Relaxed structures from a DFT study of the 180° domain wall on (11-20) in wurtzite Zn0.917Ca0.083O

They can include metastable forms and reference structures, such as a clean host or a free molecule. Learned potentials proposed many of the starting structures, and made any amorphous part.

The alloy with the wall at one place (Ca10O120Zn110), relaxed in r2SCAN+rVV10:
240
Lattice="10.4383 0 0.0001 0 11.3206 0.0059 -0.0018 2.8427 24.6601" pbc="T T T"
O 5.561 10.492 0.722
Ca 7.82 10.691 0.697
O 8.041 3.108 0.845
Zn 7.476 4.983 0.817
O 8.085 8.552 0.817
Zn 4.83 8.748 0.805
O 2.729 3.137 0.928
Zn 10.074 3.142 0.909
O 0.174 4.999 0.89
Zn 2.196 4.995 0.895
O 5.423 5.022 0.87
Zn 10.079 8.668 0.874
O 2.76 8.788 0.857
Zn 2.055 10.6 0.889
O 10.382 10.651 0.854
Zn 4.781 3.196 0.951
Zn 4.724 5.959 2.434
O 8.084 5.973 2.364
O 5.395 7.815 2.431
Zn 7.384 7.801 2.429
O 0.161 2.171 2.517
Zn 2.128 2.157 2.513
Zn 7.467 2.224 2.522
O 5.502 2.364 2.545
O 2.748 5.961 2.498
Zn 10.037 5.96 2.494
O 0.245 7.83 2.511
Zn 2.217 7.849 2.496
O 2.618 11.573 2.486
Ca 4.86 11.585 2.464
Zn 9.999 0.309 2.587
O 8.001 0.344 2.662
O 2.73 3.093 4.147
Zn 4.71 3.14 4.14
O 0.177 5.012 4.144
Zn 2.179 5.002 4.132
O 5.149 5.019 4.072
Zn 4.817 8.693 4.093
O 8.031 8.747 4.061
O 2.827 8.773 4.138
Zn 10.004 8.771 4.103
O 8.12 2.996 4.187
Zn 10.065 3.107 4.179
Ca 7.352 5.035 4.199
O 0.191 10.644 4.159
Zn 2.168 10.641 4.163
Zn 7.425 10.627 4.22
O 5.453 10.533 4.338
O 5.506 7.668 5.598
O 5.425 2.197 5.712
Zn 4.689 5.907 5.729
O 0.176 7.873 5.743
Zn 7.465 7.854 5.726
Zn 7.415 2.126 5.775
O 0.229 2.161 5.802
Zn 2.196 2.163 5.803
O 2.714 5.957 5.795
Zn 10.102 5.97 5.804
Zn 2.143 7.857 5.759
O 2.807 11.597 5.777
O 8.074 11.602 5.796
Zn 10.035 11.617 5.772
Zn 4.795 11.667 5.791
O 8.164 6.064 5.962
O 5.508 4.913 7.197
Ca 4.898 8.903 7.326
O 7.96 8.857 7.348
O 2.835 3.127 7.406
Zn 4.824 3.089 7.356
O 8.032 3.11 7.391
Zn 10.009 3.099 7.407
O 0.169 4.976 7.427
Zn 2.137 4.984 7.425
Zn 7.471 5.001 7.422
O 2.678 8.795 7.397
Zn 9.972 8.803 7.36
O 0.172 10.674 7.408
Zn 2.144 10.687 7.422
Zn 7.463 10.77 7.45
O 5.513 10.993 7.466
O 0.233 2.193 9.028
Zn 2.205 2.195 9.035
Zn 7.384 2.229 9.027
O 2.679 5.945 9.046
Zn 9.963 5.927 9.036
O 0.13 7.806 8.959
Zn 2.112 7.823 9.005
Zn 7.48 7.883 9.005
O 2.818 11.634 9.027
O 8.066 11.714 9.047
Zn 10.032 11.653 9.017
O 5.403 2.303 9.078
Ca 4.899 5.871 9.089
O 7.944 5.939 9.11
Zn 4.794 11.742 9.097
O 5.531 7.95 9.18
O 8.146 8.974 10.462
O 0.177 4.961 10.632
O 2.774 8.781 10.63
Zn 10.093 8.85 10.557
O 0.259 10.709 10.61
Zn 7.385 10.75 10.613
O 2.795 3.116 10.687
O 8.062 3.062 10.672
Zn 10.034 3.082 10.672
Zn 2.147 4.988 10.681
Zn 4.768 8.841 10.719
Zn 2.228 10.685 10.664
O 5.402 10.719 10.68
Zn 4.772 3.099 10.776
Zn 7.445 4.913 10.76
O 5.49 4.894 10.949
Zn 10.107 5.921 12.249
O 0.123 7.82 12.175
Zn 2.21 7.817 12.243
Zn 10.003 11.605 12.195
O 0.189 2.135 12.293
Zn 2.227 2.122 12.287
O 5.398 2.139 12.339
Zn 7.427 2.166 12.288
O 8.108 5.8 12.32
O 2.738 5.946 12.294
O 5.302 7.863 12.33
Ca 7.6 7.894 12.284
O 2.805 11.591 12.297
Zn 4.845 11.62 12.319
O 7.97 11.624 12.277
Zn 4.794 5.999 12.374
O 10.019 10.558 13.841
Zn 0.206 8.747 13.918
O 2.273 3.095 14.011
O 7.454 3.136 14
Zn 0.24 3.166 13.974
Zn 5.432 3.171 14.013
Zn 2.778 4.979 14.033
O 10.166 5.014 13.981
O 2.243 8.769 13.986
Zn 5.4 8.814 14.04
Zn 2.87 10.619 14.027
O 4.888 10.679 14.036
Zn 8.01 10.706 14.027
Zn 8.126 4.949 14.06
O 4.8 4.995 14.056
O 7.377 8.91 14.215
O 9.989 7.736 15.426
Zn 2.932 2.192 15.632
O 4.901 2.178 15.62
Zn 8.035 2.266 15.64
O 9.988 2.468 15.639
Zn 0.256 5.926 15.606
Zn 5.476 5.944 15.614
O 7.458 5.931 15.627
O 2.233 5.966 15.642
Zn 2.894 7.828 15.603
O 4.864 7.812 15.616
O 2.424 11.611 15.643
Zn 5.511 11.629 15.629
Ca 0.213 11.714 15.588
Zn 8.036 7.816 15.653
O 7.52 11.68 15.664
O 2.235 3.135 17.241
Zn 5.478 3.148 17.231
O 4.832 4.991 17.2
Zn 5.527 8.744 17.217
O 2.389 8.798 17.242
Zn 0.256 3.232 17.287
O 7.451 3.178 17.274
Zn 2.865 5.016 17.261
Zn 8.092 5.042 17.277
O 10.073 5.107 17.301
Ca 0.179 8.701 17.307
O 7.544 8.755 17.337
Zn 2.984 10.667 17.278
O 4.976 10.651 17.274
Zn 8.008 10.691 17.323
O 9.954 10.765 17.414
O 4.851 7.734 18.742
O 4.816 2.207 18.811
Zn 8.104 2.203 18.846
Zn 5.475 5.889 18.82
Zn 2.846 2.192 18.872
O 10.085 2.237 18.891
O 2.233 5.947 18.891
O 7.46 5.948 18.908
Zn 2.895 7.809 18.864
O 2.238 11.628 18.851
Zn 0.257 11.675 18.939
Zn 5.479 11.695 18.878
O 7.453 11.665 18.945
Zn 0.264 5.904 18.99
Zn 8.093 7.81 19.002
O 10.051 7.722 19.17
Zn 5.455 3.092 20.436
O 7.44 3.154 20.433
O 4.788 4.926 20.364
Zn 0.27 3.093 20.549
O 2.238 3.091 20.529
Zn 2.837 4.977 20.505
Zn 8.135 5 20.509
O 2.35 8.804 20.525
Ca 5.392 8.874 20.54
Zn 8.16 10.734 20.536
Zn 2.813 10.759 20.527
O 4.763 10.964 20.527
O 10.115 4.957 20.601
Zn 0.333 8.815 20.611
O 7.605 8.864 20.565
O 10.144 10.696 20.568
Zn 8.052 13.544 22.043
O 7.656 6.034 22.099
Zn 8.217 7.889 22.143
O 4.832 13.584 22.125
O 2.309 5.902 22.197
Zn 0.307 5.951 22.185
Zn 2.804 7.834 22.236
O 10.198 7.84 22.227
Zn 0.263 11.65 22.198
O 2.231 11.654 22.185
Zn 5.47 11.719 22.182
O 7.465 11.656 22.168
Zn 2.861 13.524 22.187
O 10.034 13.499 22.166
Ca 5.453 5.802 22.275
O 4.741 7.85 22.343
O 7.423 3.353 23.486
Zn 0.19 3.149 23.749
Zn 8.172 5.107 23.722
O 7.471 8.761 23.731
Zn 8.07 10.6 23.72
O 4.84 10.691 23.731
O 2.18 3.082 23.818
Zn 5.451 3.079 23.784
O 10.184 5.034 23.838
Zn 0.232 8.815 23.836
O 2.25 8.818 23.837
Zn 5.428 8.846 23.823
Zn 2.81 10.671 23.773
O 10.122 10.665 23.767
Zn 2.749 4.953 23.895
O 4.731 4.834 24.096

The alloy with the wall at one place (Ca10O120Zn110), relaxed in r2SCAN+rVV10:
240
Lattice="10.4383 0 -0.0068 0 11.3206 0.0061 -0.0183 2.8431 24.6618" pbc="T T T"
Zn 10.076 8.734 0.745
O 0.273 10.543 0.682
O 2.796 3.149 0.828
Zn 10.059 3.181 0.797
O 0.186 5.018 0.777
O 2.874 8.771 0.821
Zn 2.273 10.623 0.813
O 8.026 3.045 0.881
Zn 4.813 3.123 0.879
Zn 7.437 4.896 0.925
Zn 2.212 5 0.858
Zn 4.863 8.793 0.877
O 5.36 10.658 0.882
Zn 7.386 10.675 0.941
O 5.405 4.956 0.951
O 8.08 8.887 1.081
O 0.296 7.715 2.257
Ca 10.055 0.379 2.413
Zn 10.029 5.903 2.402
Zn 2.238 7.801 2.404
O 2.738 0.307 2.461
Zn 4.744 0.288 2.483
Zn 2.234 2.241 2.469
O 5.356 2.154 2.484
Zn 7.331 2.198 2.505
O 0.287 2.455 2.472
O 2.811 5.919 2.486
Zn 4.781 5.94 2.496
O 8.04 5.954 2.472
O 5.391 7.807 2.46
Zn 7.37 7.822 2.544
O 7.842 0.321 2.551
O 2.803 3.145 4.132
Zn 4.775 3.147 4.08
O 8.045 3.148 4.082
Zn 10.026 3.213 4.121
Zn 2.163 5.019 4.121
O 5.444 4.979 4.06
Zn 7.416 5.018 4.108
O 0.187 5.097 4.126
O 2.716 8.736 4.118
Zn 4.731 8.733 4.07
Ca 10.08 8.689 4.118
O 5.286 10.634 4.123
O 7.869 8.793 4.163
Zn 2.249 10.683 4.157
Zn 7.284 10.655 4.15
O 0.309 10.755 4.257
O 5.398 7.721 5.597
O 0.198 2.23 5.737
Zn 2.173 2.192 5.742
O 5.436 2.202 5.656
Zn 7.412 2.181 5.679
Zn 4.781 5.876 5.672
O 8.041 5.948 5.729
O 8.04 11.633 5.7
Zn 4.779 11.691 5.716
O 2.796 5.921 5.767
Zn 10.012 5.897 5.816
Zn 2.176 7.797 5.815
Zn 7.361 7.793 5.753
O 2.806 11.636 5.796
Zn 10.021 11.668 5.782
O 0.221 7.719 5.992
O 5.482 4.908 7.202
Zn 4.798 3.086 7.279
O 8.039 3.087 7.301
Zn 7.439 4.96 7.328
O 2.815 3.129 7.37
Zn 10.004 3.082 7.392
O 0.151 4.954 7.441
Zn 2.125 4.988 7.383
O 2.646 8.814 7.422
O 7.937 8.82 7.361
Zn 9.957 8.796 7.447
Ca 4.855 8.899 7.368
O 0.116 10.688 7.428
Zn 2.094 10.698 7.393
Zn 7.471 10.762 7.367
O 5.52 10.976 7.358
Zn 7.392 2.203 8.934
O 0.245 2.157 8.999
Zn 2.215 2.188 9
O 5.409 2.264 8.975
O 7.957 5.94 8.98
Zn 9.964 5.949 9.025
O 2.622 5.951 9.027
Zn 2.069 7.836 9.03
Zn 7.457 7.844 9.031
O 2.803 11.625 9.008
O 8.029 11.649 9.04
Zn 4.787 11.718 9.003
Ca 4.839 5.822 9.095
O 0.094 7.834 9.077
Zn 10.004 11.632 9.068
O 5.513 7.873 9.161
O 8.137 3.209 10.407
O 5.352 10.656 10.539
Zn 4.806 3.082 10.634
Zn 10.124 3.137 10.586
O 2.762 3.16 10.629
Zn 2.101 4.999 10.648
O 2.738 8.774 10.633
O 8.06 8.777 10.619
Zn 7.39 10.582 10.56
Zn 2.231 10.652 10.611
O 0.087 5.036 10.678
Zn 7.53 5.012 10.675
Zn 4.781 8.813 10.653
Zn 10.073 8.829 10.683
O 0.196 10.682 10.658
O 5.533 4.835 10.912
O 4.855 2.015 12.242
Zn 2.787 2.132 12.324
Ca 7.972 2.169 12.319
O 10.257 2.207 12.338
O 4.816 7.835 12.344
Zn 8.046 7.851 12.344
O 7.399 11.417 12.319
Zn 5.386 11.49 12.313
Zn 0.131 5.989 12.409
O 2.165 5.971 12.362
O 7.573 5.958 12.427
Zn 2.788 7.808 12.365
O 10.085 7.866 12.406
Zn 0.253 11.629 12.389
O 2.272 11.589 12.357
Zn 5.519 6.028 12.45
Zn 5.395 8.797 13.937
O 7.355 8.832 13.851
Zn 8.058 10.641 13.947
Zn 0.345 3.126 13.998
O 2.387 3.116 14.015
O 10.105 4.989 14.031
Zn 2.771 5.096 13.988
O 4.717 5.257 14.019
Zn 0.297 8.802 14.003
O 2.274 8.779 13.995
Zn 2.834 10.67 13.994
O 4.803 10.671 13.973
O 10.047 10.668 13.97
Ca 5.217 3.139 14.088
Zn 8.107 4.971 14.072
O 7.429 3.165 14.17
O 10.071 2.193 15.602
Zn 2.885 7.847 15.637
O 4.893 7.868 15.605
O 10.192 7.857 15.627
Zn 5.475 11.529 15.608
Zn 0.191 11.619 15.607
O 2.161 11.597 15.598
O 7.472 11.584 15.616
Zn 2.797 2.122 15.73
Zn 8.072 2.174 15.7
O 7.371 5.783 15.688
Zn 0.265 5.966 15.663
O 2.234 5.976 15.666
Zn 5.414 5.978 15.668
Ca 7.985 7.871 15.7
O 4.759 2.01 15.928
O 4.731 10.559 17.117
Zn 0.197 3.155 17.242
Zn 2.786 10.662 17.22
O 10.093 10.671 17.244
O 7.44 3.084 17.342
O 2.165 3.159 17.262
Zn 5.458 3.171 17.34
Zn 2.83 5.015 17.281
O 4.805 5.01 17.256
Zn 8.037 4.961 17.319
O 10.02 5.03 17.263
Zn 0.279 8.793 17.271
O 2.238 8.774 17.261
Zn 5.387 8.759 17.284
Zn 8.113 10.716 17.29
O 7.349 8.927 17.528
O 4.735 7.723 18.781
Ca 5.403 11.735 18.844
O 10.102 2.216 18.885
Zn 2.772 2.274 18.918
Zn 0.219 5.95 18.9
O 2.191 5.925 18.913
Zn 5.439 5.913 18.882
O 7.433 6 18.907
Zn 2.783 7.807 18.886
O 10.09 7.845 18.882
Zn 0.26 11.652 18.865
O 2.265 11.665 18.864
O 7.626 11.671 18.901
Zn 8.128 2.225 18.978
O 4.716 2.482 18.998
Zn 8.114 7.87 18.986
Zn 0.222 3.173 20.522
O 7.426 3.205 20.533
Zn 2.849 5.041 20.549
O 10.027 5.04 20.525
Zn 8.052 5.062 20.531
Zn 0.239 8.781 20.535
O 2.244 8.767 20.541
Zn 2.731 10.695 20.541
Zn 8.184 10.704 20.507
O 10.172 10.692 20.501
O 2.188 3.177 20.565
Zn 5.448 3.255 20.609
O 4.828 5.123 20.588
Ca 5.439 8.708 20.615
O 7.666 8.808 20.644
O 4.672 10.742 20.643
O 7.348 11.764 21.925
Zn 5.385 11.72 22.124
O 10.027 13.523 22.108
Zn 8.045 13.566 22.145
Zn 0.22 5.925 22.183
O 2.187 5.938 22.18
O 7.443 5.924 22.189
Zn 2.746 7.82 22.22
Zn 8.16 7.771 22.244
O 10.132 7.822 22.169
Zn 0.234 11.657 22.17
O 2.221 11.662 22.201
Zn 2.827 13.54 22.158
O 4.802 13.582 22.193
Zn 5.463 5.93 22.274
O 4.69 7.706 22.405
Zn 0.237 3.136 23.706
O 9.985 10.671 23.682
Zn 5.4 3.138 23.822
O 7.442 3.092 23.82
O 2.267 3.166 23.774
Zn 2.82 5.018 23.782
Zn 8.008 4.957 23.804
O 10.044 4.98 23.785
O 7.379 8.552 23.816
Zn 0.219 8.877 23.752
O 2.258 8.865 23.81
Zn 2.9 10.686 23.75
O 5.049 10.677 23.811
Ca 7.707 10.702 23.819
O 4.852 4.981 23.854
Zn 5.351 8.713 23.886

The alloy with the wall at one place (Ca10O120Zn110), relaxed in r2SCAN+rVV10:
240
Lattice="10.4383 0 0 0 11.3206 0 -0.0344 2.8563 24.6603" pbc="T T T"
O 0.274 10.543 0.682
O 2.796 3.148 0.829
Zn 10.06 3.18 0.806
O 0.186 5.017 0.778
Zn 10.077 8.733 0.754
O 2.873 8.768 0.823
Zn 2.273 10.62 0.812
O 8.027 3.045 0.885
Zn 4.815 3.122 0.878
Zn 7.438 4.896 0.922
Zn 2.212 4.998 0.859
O 5.406 4.955 0.945
Zn 4.862 8.795 0.875
O 5.361 10.659 0.883
Zn 7.386 10.677 0.944
O 8.081 8.888 1.081
O 0.295 7.715 2.262
Ca 10.058 0.375 2.423
Zn 10.031 5.902 2.411
Zn 2.237 7.798 2.407
O 2.734 0.302 2.464
Zn 2.233 2.237 2.467
O 5.357 2.15 2.48
Zn 7.331 2.197 2.51
O 0.286 2.453 2.474
O 2.808 5.915 2.49
Zn 4.777 5.939 2.487
O 8.042 5.954 2.469
O 5.391 7.804 2.455
Zn 7.369 7.82 2.541
Zn 4.741 11.607 2.486
O 7.844 0.32 2.557
O 5.444 4.976 4.046
O 2.805 3.136 4.132
Zn 4.778 3.143 4.078
O 8.041 3.147 4.093
Zn 10.022 3.209 4.13
Zn 2.165 5.009 4.127
Zn 7.413 5.019 4.102
O 0.189 5.09 4.127
O 2.72 8.73 4.122
Zn 4.737 8.729 4.067
Ca 10.067 8.688 4.127
O 5.282 10.63 4.125
O 7.858 8.793 4.162
Zn 2.247 10.675 4.159
Zn 7.28 10.657 4.157
O 0.306 10.752 4.264
O 5.438 2.184 5.644
O 5.398 7.719 5.599
O 0.187 2.227 5.743
Zn 2.162 2.176 5.731
Zn 7.411 2.176 5.69
Zn 4.774 5.877 5.655
O 8.055 5.953 5.718
O 8.029 11.627 5.713
Zn 4.779 11.679 5.724
O 2.792 5.913 5.774
Zn 10.026 5.892 5.824
Zn 2.166 7.785 5.807
Zn 7.358 7.798 5.756
O 2.804 11.621 5.801
Zn 10.006 11.666 5.791
O 0.216 7.717 5.989
O 5.495 4.867 7.141
Zn 4.767 3.072 7.257
O 8.053 3.079 7.321
Zn 7.447 4.942 7.288
O 7.972 8.83 7.349
O 2.788 3.12 7.357
Zn 10.022 3.087 7.413
Zn 2.166 4.995 7.427
O 2.589 8.794 7.438
Ca 4.791 8.898 7.358
O 0.107 10.695 7.437
Zn 2.082 10.691 7.403
Zn 7.466 10.757 7.393
O 5.515 10.955 7.369
O 0.176 4.962 7.454
Zn 9.988 8.796 7.467
O 5.323 2.248 8.943
Zn 7.359 2.191 8.913
O 0.201 2.191 9.031
Zn 2.242 2.169 8.98
O 2.738 5.936 9.046
O 7.884 5.925 8.964
Zn 9.973 5.942 9.013
Zn 2.09 7.764 9.025
Zn 7.5 7.851 8.979
O 2.759 11.616 9
Zn 4.797 11.706 9.004
O 8.011 11.675 9.042
Ca 5.046 5.803 9.073
O 0.037 7.812 9.096
O 5.504 7.886 9.097
Zn 10.044 11.673 9.055
O 7.36 3.251 10.551
O 4.834 10.621 10.643
O 2.294 3.142 10.698
Zn 5.352 3.09 10.716
Zn 0.296 3.195 10.732
Zn 7.994 5.047 10.748
O 7.568 8.75 10.716
O 2.184 8.767 10.732
Zn 2.812 10.601 10.702
Zn 8.046 10.611 10.71
Zn 2.795 5.022 10.805
O 10.018 5.004 10.762
Zn 0.157 8.805 10.796
Zn 5.514 8.812 10.771
O 10.08 10.683 10.759
O 4.771 4.895 11.049
O 4.785 2.004 12.196
Zn 2.804 2.123 12.291
Ca 8.133 2.178 12.287
Zn 2.832 7.845 12.333
O 4.81 7.876 12.326
Zn 5.421 11.5 12.282
O 7.38 11.454 12.315
O 2.265 11.552 12.333
O 10.347 2.195 12.373
O 7.471 5.946 12.413
Zn 0.179 5.964 12.375
O 2.149 5.989 12.371
Zn 8.078 7.837 12.354
O 10.054 7.846 12.417
Zn 0.305 11.585 12.363
Zn 5.476 6.029 12.454
O 7.359 8.84 13.854
Zn 0.383 3.136 14.034
O 2.411 3.121 14.013
Ca 5.226 3.133 14.036
O 10.096 4.989 14.026
Zn 2.78 5.102 14.006
Zn 0.301 8.797 14.01
O 2.278 8.779 13.996
Zn 5.398 8.814 13.95
Zn 2.849 10.671 13.998
O 4.816 10.691 13.968
Zn 8.055 10.652 13.953
O 10.045 10.664 13.976
O 7.447 3.141 14.117
Zn 8.097 4.963 14.058
O 4.72 5.26 14.058
O 10.072 2.195 15.616
Zn 2.886 7.849 15.636
O 4.899 7.875 15.61
O 10.187 7.856 15.636
Zn 5.479 11.543 15.604
Zn 0.196 11.62 15.599
O 2.168 11.607 15.592
O 7.477 11.592 15.617
Zn 2.817 2.131 15.724
Zn 8.07 2.184 15.681
O 7.381 5.777 15.679
Zn 0.255 5.965 15.655
O 2.225 5.982 15.674
Zn 5.423 5.982 15.69
Ca 7.98 7.873 15.704
O 4.779 2.033 15.901
O 4.733 10.574 17.115
Zn 0.204 3.155 17.246
Zn 2.787 10.67 17.217
O 10.1 10.675 17.248
O 7.445 3.088 17.329
O 2.172 3.161 17.26
Zn 5.461 3.178 17.329
Zn 2.831 5.019 17.284
O 4.806 5.018 17.273
Zn 8.044 4.964 17.318
O 10.025 5.031 17.27
Zn 0.282 8.795 17.27
O 2.242 8.78 17.261
Zn 5.387 8.773 17.287
Zn 8.12 10.722 17.288
O 7.35 8.935 17.53
O 4.738 7.732 18.783
Ca 5.411 11.738 18.846
O 10.105 2.219 18.894
Zn 2.778 2.277 18.916
O 2.193 5.931 18.916
Zn 5.444 5.923 18.891
Zn 0.222 5.954 18.899
O 7.439 6.005 18.904
Zn 2.786 7.812 18.886
O 10.093 7.848 18.889
Zn 0.262 11.654 18.864
O 2.267 11.668 18.864
O 7.634 11.676 18.9
Zn 8.13 2.232 18.969
O 4.723 2.484 18.989
Zn 8.117 7.877 18.985
Zn 0.226 3.176 20.523
O 7.429 3.208 20.528
Zn 2.851 5.044 20.55
O 10.031 5.043 20.532
Zn 8.056 5.065 20.529
Zn 0.242 8.783 20.535
O 2.247 8.77 20.543
Zn 2.733 10.698 20.54
Zn 8.188 10.709 20.506
O 10.176 10.694 20.509
O 2.192 3.179 20.564
Zn 5.45 3.257 20.603
O 4.83 5.125 20.591
Ca 5.441 8.714 20.618
O 7.67 8.813 20.645
O 4.674 10.746 20.644
O 7.35 11.768 21.925
Zn 5.386 11.724 22.124
O 10.029 13.525 22.115
Zn 8.046 13.57 22.142
Zn 0.222 5.926 22.184
O 2.188 5.939 22.181
O 7.446 5.925 22.19
Zn 2.748 7.821 22.221
Zn 8.163 7.772 22.243
O 10.135 7.823 22.176
Zn 0.236 11.66 22.17
O 2.223 11.664 22.202
Zn 2.829 13.542 22.157
O 4.805 13.586 22.19
Zn 5.467 5.932 22.276
O 4.692 7.707 22.404
Zn 0.238 3.136 23.707
O 9.988 10.672 23.69
Zn 5.402 3.138 23.821
O 7.444 3.092 23.82
O 2.269 3.165 23.775
Zn 2.821 5.017 23.781
Zn 8.009 4.958 23.805
O 10.045 4.981 23.794
O 7.381 8.555 23.815
Zn 0.221 8.877 23.753
O 2.259 8.864 23.812
Zn 2.9 10.686 23.751
O 5.049 10.68 23.81
Ca 7.711 10.705 23.817
O 4.853 4.98 23.853
Zn 5.353 8.716 23.883

The alloy with the wall at one place (Ca10O120Zn110), relaxed in r2SCAN+rVV10:
240
Lattice="10.4383 0 0 0 11.3206 0 -0.0344 2.8563 24.6603" pbc="T T T"
O 0.278 10.543 0.689
O 2.8 3.15 0.833
Zn 10.062 3.182 0.812
O 0.19 5.018 0.785
Zn 10.079 8.735 0.761
O 2.877 8.771 0.825
Zn 2.278 10.623 0.818
O 8.029 3.048 0.889
Zn 4.817 3.123 0.884
Zn 7.44 4.898 0.93
Zn 2.216 5.001 0.862
Zn 4.866 8.794 0.88
O 5.362 10.659 0.886
Zn 7.388 10.677 0.948
O 5.408 4.956 0.953
O 8.083 8.889 1.087
O 0.3 7.715 2.265
Ca 10.059 0.377 2.428
Zn 10.033 5.902 2.417
Zn 2.242 7.801 2.408
O 2.743 0.307 2.466
Zn 4.749 0.287 2.49
Zn 2.239 2.24 2.473
O 5.361 2.153 2.488
Zn 7.336 2.198 2.513
O 0.292 2.454 2.479
O 2.815 5.92 2.489
Zn 4.785 5.941 2.498
O 8.045 5.954 2.478
O 5.397 7.807 2.461
Zn 7.375 7.822 2.55
O 7.846 0.321 2.559
O 2.81 3.143 4.136
Zn 4.782 3.146 4.085
O 8.051 3.148 4.09
Zn 10.031 3.211 4.135
Zn 2.169 5.017 4.123
O 5.45 4.978 4.061
Zn 7.421 5.018 4.115
O 0.192 5.094 4.134
O 2.724 8.734 4.122
Zn 4.739 8.732 4.072
Ca 10.084 8.686 4.135
O 5.292 10.633 4.131
O 7.874 8.792 4.169
Zn 2.256 10.681 4.161
Zn 7.29 10.654 4.158
O 0.316 10.752 4.263
O 5.405 7.72 5.6
O 0.205 2.227 5.744
Zn 2.181 2.19 5.745
O 5.444 2.199 5.658
Zn 7.42 2.179 5.687
Zn 4.788 5.875 5.672
O 8.049 5.947 5.736
O 8.048 11.63 5.708
Zn 4.789 11.69 5.725
O 2.803 5.918 5.768
Zn 10.018 5.891 5.833
Zn 2.18 7.793 5.816
Zn 7.368 7.793 5.76
O 2.816 11.634 5.799
Zn 10.027 11.665 5.794
O 0.228 7.713 5.999
O 5.496 4.9 7.194
Zn 4.805 3.082 7.283
O 8.049 3.08 7.31
Zn 7.453 4.954 7.336
O 2.82 3.128 7.374
Zn 10.014 3.07 7.41
Zn 2.128 4.988 7.384
O 2.639 8.813 7.425
O 7.954 8.823 7.364
Ca 4.846 8.905 7.362
O 0.125 10.687 7.434
Zn 2.103 10.702 7.399
Zn 7.484 10.763 7.381
O 5.533 10.976 7.369
O 0.151 4.947 7.456
Zn 9.974 8.791 7.467
Zn 7.388 2.208 8.946
O 0.262 2.146 9.014
Zn 2.236 2.176 8.996
O 5.404 2.282 8.986
O 7.95 5.939 8.992
Zn 9.959 5.941 9.045
O 2.64 5.95 9.015
Zn 2.065 7.829 9.027
Zn 7.456 7.851 9.02
O 2.838 11.618 9.006
Zn 4.827 11.718 9.019
Ca 4.859 5.816 9.08
O 0.09 7.828 9.094
O 5.512 7.878 9.144
O 8.027 11.649 9.057
Zn 10 11.623 9.078
O 8.157 3.251 10.395
Zn 10.098 3.152 10.584
O 8.045 8.748 10.649
O 2.785 8.771 10.63
O 0.247 10.642 10.64
Zn 7.385 10.602 10.627
Zn 2.217 10.654 10.611
O 5.402 10.653 10.582
O 2.773 3.133 10.661
Zn 4.777 3.063 10.686
O 0.155 5.04 10.697
Zn 2.121 5.016 10.661
Zn 7.468 5.037 10.707
Zn 4.769 8.792 10.665
Zn 10.007 8.789 10.734
O 5.512 4.859 10.955
O 5.446 2.006 12.127
Zn 2.148 2.153 12.246
Ca 7.695 2.176 12.246
Zn 7.381 7.817 12.23
O 8.148 11.392 12.21
Zn 4.774 11.555 12.192
O 0.07 2.183 12.302
O 2.718 5.955 12.261
Zn 4.778 6.001 12.34
O 8.032 5.969 12.349
Zn 10.06 5.995 12.326
O 0.199 7.849 12.329
Zn 2.23 7.837 12.258
O 5.337 7.842 12.264
Zn 10.146 11.539 12.277
O 2.715 11.616 12.258
O 7.371 8.867 13.867
O 2.349 3.097 14.006
Ca 5.149 3.078 14.015
O 10.12 4.993 14.043
Zn 2.703 5.063 14.026
O 2.335 8.781 13.998
Zn 5.362 8.838 13.961
Zn 8.074 10.641 13.985
O 10.128 10.644 14.036
Zn 2.789 10.677 14.009
O 4.812 10.701 13.957
Zn 0.26 3.135 14.055
Zn 8.055 4.96 14.072
O 4.693 5.191 14.081
Zn 0.306 8.8 14.055
O 7.41 3.162 14.175
O 10.045 2.188 15.642
Zn 2.9 7.84 15.634
O 4.906 7.861 15.602
O 10.182 7.85 15.648
Zn 5.469 11.537 15.596
Zn 0.202 11.628 15.636
O 2.171 11.609 15.609
O 7.47 11.588 15.617
Zn 2.791 2.135 15.732
Zn 8.04 2.183 15.706
O 7.378 5.784 15.691
Zn 0.242 5.962 15.672
O 2.212 5.982 15.674
Zn 5.423 5.962 15.664
Ca 7.975 7.875 15.69
O 4.754 2.019 15.917
O 4.738 10.56 17.11
Zn 2.794 10.659 17.225
Zn 0.191 3.16 17.267
O 2.159 3.168 17.265
Zn 5.447 3.182 17.326
Zn 2.83 5.024 17.288
O 4.801 5.024 17.27
Zn 8.031 4.964 17.33
O 10.013 5.031 17.286
Zn 0.281 8.794 17.282
O 2.241 8.772 17.257
Zn 5.392 8.759 17.284
Zn 8.114 10.717 17.294
O 10.094 10.671 17.272
O 7.43 3.09 17.355
O 7.353 8.927 17.528
O 4.735 7.733 18.785
Ca 5.4 11.741 18.838
O 10.098 2.215 18.908
Zn 2.773 2.279 18.921
O 2.189 5.931 18.919
Zn 5.439 5.922 18.892
Zn 0.218 5.954 18.912
O 7.432 6.006 18.915
Zn 2.784 7.813 18.889
O 10.092 7.847 18.899
Zn 0.263 11.654 18.881
O 2.269 11.667 18.865
O 7.623 11.673 18.904
Zn 8.123 2.227 18.985
O 4.715 2.488 18.993
Zn 8.115 7.875 18.988
Zn 0.222 3.176 20.535
O 7.425 3.209 20.541
O 10.027 5.042 20.541
Zn 8.052 5.066 20.538
Zn 0.24 8.784 20.544
O 2.246 8.772 20.546
Zn 2.735 10.699 20.546
Zn 8.184 10.708 20.51
O 10.173 10.694 20.52
O 2.188 3.18 20.568
Zn 5.446 3.257 20.606
Zn 2.849 5.044 20.554
O 4.827 5.127 20.595
Ca 5.441 8.716 20.619
O 7.668 8.812 20.648
O 4.676 10.749 20.642
O 7.351 11.768 21.931
Zn 5.387 11.725 22.126
O 10.028 13.525 22.126
Zn 0.222 5.928 22.192
O 2.188 5.941 22.186
O 7.444 5.927 22.197
Zn 2.748 7.823 22.224
Zn 8.161 7.774 22.248
O 10.133 7.824 22.183
Zn 0.236 11.66 22.18
O 2.223 11.665 22.206
Zn 2.829 13.544 22.162
O 4.804 13.586 22.195
Zn 8.045 13.57 22.152
Zn 5.465 5.933 22.279
O 4.693 7.71 22.408
Zn 0.239 3.138 23.715
O 9.988 10.672 23.698
Zn 5.402 3.139 23.826
O 7.444 3.095 23.827
O 2.269 3.168 23.779
Zn 2.822 5.019 23.786
Zn 8.01 4.96 23.811
O 10.046 4.982 23.8
O 7.382 8.556 23.822
Zn 0.221 8.878 23.76
O 2.259 8.866 23.814
Zn 2.902 10.688 23.754
O 5.05 10.68 23.812
Ca 7.711 10.705 23.824
O 4.854 4.982 23.859
Zn 5.354 8.716 23.89
